Relaxed crystal structures

Sr4Ga(CN2)N3 (P21/c), relaxed in r2SCAN:
{"group": "P2_1/c", "cell": {"a": 13.491, "b": 7.43, "c": 7.44, "beta": 97.98}, "sites": [["Sr", "4e", 0.019, 0.2487, 0.4943], ["Sr", "4e", 0.18, 0.5288, 0.7834], ["Sr", "4e", 0.3293, 0.1562, 0.6664], ["Sr", "4e", 0.3541, 0.6794, 0.5156], ["Ga", "4e", 0.1445, 0.5165, 0.2911], ["C", "4e", 0.4535, 0.0527, 0.2958], ["N", "4e", 0.0039, 0.5052, 0.2569], ["N", "4e", 0.2186, 0.6537, 0.1413], ["N", "4e", 0.2226, 0.1405, 0.9571], ["N", "4e", 0.3773, 0.0046, 0.3565], ["N", "4e", 0.4758, 0.6056, 0.2774]]}

Sr2MgMoN4 (I-4), relaxed in r2SCAN:
{"group": "I-4", "cell": {"a": 5.742, "c": 7.72}, "sites": [["Mo", "2a", 0, 0, 0], ["Mg", "2c", 0, 0.5, 0.25], ["Sr", "2b", 0, 0, 0.5], ["Sr", "2d", 0, 0.5, 0.75], ["N", "8g", 0.1634, 0.2228, 0.1279]]}

LiSrWN3 (Cc), relaxed in r2SCAN:
{"group": "Cc", "cell": {"a": 10.908, "b": 6.081, "c": 5.521, "beta": 91.91}, "sites": [["Sr", "4a", 0, 0.3008, 0.5], ["Li", "4a", 0.172, 0.1587, 0.0254], ["W", "4a", 0.8178, 0.163, 0.0123], ["N", "4a", 0.2051, 0.1478, 0.3962], ["N", "4a", 0.7961, 0.1169, 0.3522], ["N", "4a", 0.9747, 0.2718, 0.9816]]}

LiSrWN3 (Pna21), relaxed in r2SCAN:
{"group": "Pna2_1", "cell": {"a": 6.086, "b": 12.152, "c": 5.22}, "sites": [["Sr", "4a", 0.7806, 0.016, 0.05], ["Li", "4a", 0.4221, 0.7778, 0.1082], ["W", "4a", 0.2922, 0.1794, 0.1135], ["N", "4a", 0.586, 0.2102, -0.0065], ["N", "4a", 0.2116, 0.038, 0.0405], ["N", "4a", 0.702, 0.8176, 0.9563]]}

NaSrMoN3 (Pna21), relaxed in r2SCAN:
{"group": "Pna2_1", "cell": {"a": 6.13, "b": 11.726, "c": 5.636}, "sites": [["Sr", "4a", 0.7971, 0.0149, 0.05], ["Na", "4a", 0.3495, 0.8281, 0.0762], ["Mo", "4a", 0.3007, 0.1732, 0.0962], ["N", "4a", 0.5947, 0.2098, -0.0055], ["N", "4a", 0.2189, 0.0276, 0.0153], ["N", "4a", 0.6939, 0.8267, 0.9077]]}

LiSrMoN3 (Pna21), relaxed in r2SCAN:
{"group": "Pna2_1", "cell": {"a": 6.092, "b": 12.042, "c": 5.215}, "sites": [["Sr", "4a", 0.7802, 0.0191, 0.05], ["Li", "4a", 0.4256, 0.7774, 0.1105], ["Mo", "4a", 0.2895, 0.178, 0.1165], ["N", "4a", 0.5816, 0.2115, -0.0057], ["N", "4a", 0.2129, 0.0359, 0.0437], ["N", "4a", 0.7049, 0.8185, 0.9562]]}

Sr2ZnMoN4 (P21/m), relaxed in BEEF-vdW:
{"group": "P2_1/m", "cell": {"a": 6.288, "b": 5.941, "c": 6.826, "beta": 105.95}, "sites": [["Sr", "2e", 0.2209, 0.25, 0.4308], ["Sr", "2e", 0.2495, 0.25, 0.9375], ["Zn", "2e", 0.7053, 0.25, 0.3059], ["Mo", "2e", 0.7089, 0.25, 0.7999], ["N", "2e", 0.8777, 0.25, 0.077], ["N", "2e", 0.8899, 0.25, 0.6148], ["N", "4f", 0.4779, 0.5046, 0.2486]]}

Sr3MoN4 (R3c), relaxed in r2SCAN:
{"group": "R3c", "cell": {"a": 9.508, "c": 10.484}, "sites": [["Mo", "6a", 0, 0, 0], ["N", "6a", 0, 0, 0.1749], ["N", "18b", 0.2157, 0.1456, 0.9495], ["Sr", "18b", 0.2963, 0.0797, 0.2091]]}

NaSrMoN3 (Cc), relaxed in BEEF-vdW:
{"group": "Cc", "cell": {"a": 11.347, "b": 6.64, "c": 5.627, "beta": 89.71}, "sites": [["Sr", "4a", 0.99, 0.3171, 0.5], ["Na", "4a", 0.1684, 0.1638, 0.0075], ["Mo", "4a", 0.8229, 0.1572, 0.0237], ["N", "4a", 0.1976, 0.1921, 0.4486], ["N", "4a", 0.8196, 0.0995, 0.3592], ["N", "4a", 0.9608, 0.2986, 0.9708]]}

KSrMoN3 (Cc), relaxed in BEEF-vdW:
{"group": "Cc", "cell": {"a": 11.769, "b": 6.715, "c": 6.078, "beta": 88.16}, "sites": [["Sr", "4a", 0.99, 0.2875, 0.5], ["K", "4a", 0.1809, 0.1953, -0.0266], ["Mo", "4a", 0.8431, 0.1654, -0.0244], ["N", "4a", 0.2004, 0.2359, 0.4704], ["N", "4a", 0.876, 0.0351, 0.2526], ["N", "4a", 0.9478, 0.3573, 0.9192]]}

SrReN3 (Cc), relaxed in BEEF-vdW:
{"group": "Cc", "cell": {"a": 10.904, "b": 6.454, "c": 6.12, "beta": 107.42}, "sites": [["Sr", "4a", 0, 0.3175, 0.5], ["Re", "4a", 0.8138, 0.1323, -0.1691], ["N", "4a", 0.1461, 0.3826, 0.2481], ["N", "4a", 0.8831, 0.037, 0.1414], ["N", "4a", 0.8652, 0.3851, 0.7979]]}

SrZnVN3 (Cc), relaxed in BEEF-vdW:
{"group": "Cc", "cell": {"a": 10.483, "b": 6.025, "c": 5.473, "beta": 91.11}, "sites": [["Sr", "4a", 0, 0.3036, 0.5], ["Zn", "4a", 0.176, 0.1631, 0.0247], ["V", "4a", 0.8244, 0.1579, 0.0134], ["N", "4a", 0.2177, 0.1423, 0.3925], ["N", "4a", 0.7934, 0.1107, 0.3454], ["N", "4a", 0.9864, 0.2508, 0.9892]]}

SrCdNbN3 (Cc), relaxed in r2SCAN:
{"group": "Cc", "cell": {"a": 11.143, "b": 6.451, "c": 5.678, "beta": 90.09}, "sites": [["Sr", "4a", 0, 0.3179, 0.5], ["Cd", "4a", 0.1699, 0.164, 0.0184], ["Nb", "4a", 0.8287, 0.1608, 0.0171], ["N", "4a", 0.2023, 0.1639, 0.4139], ["N", "4a", 0.8155, 0.1163, 0.3618], ["N", "4a", 0.9822, 0.288, 0.9643]]}
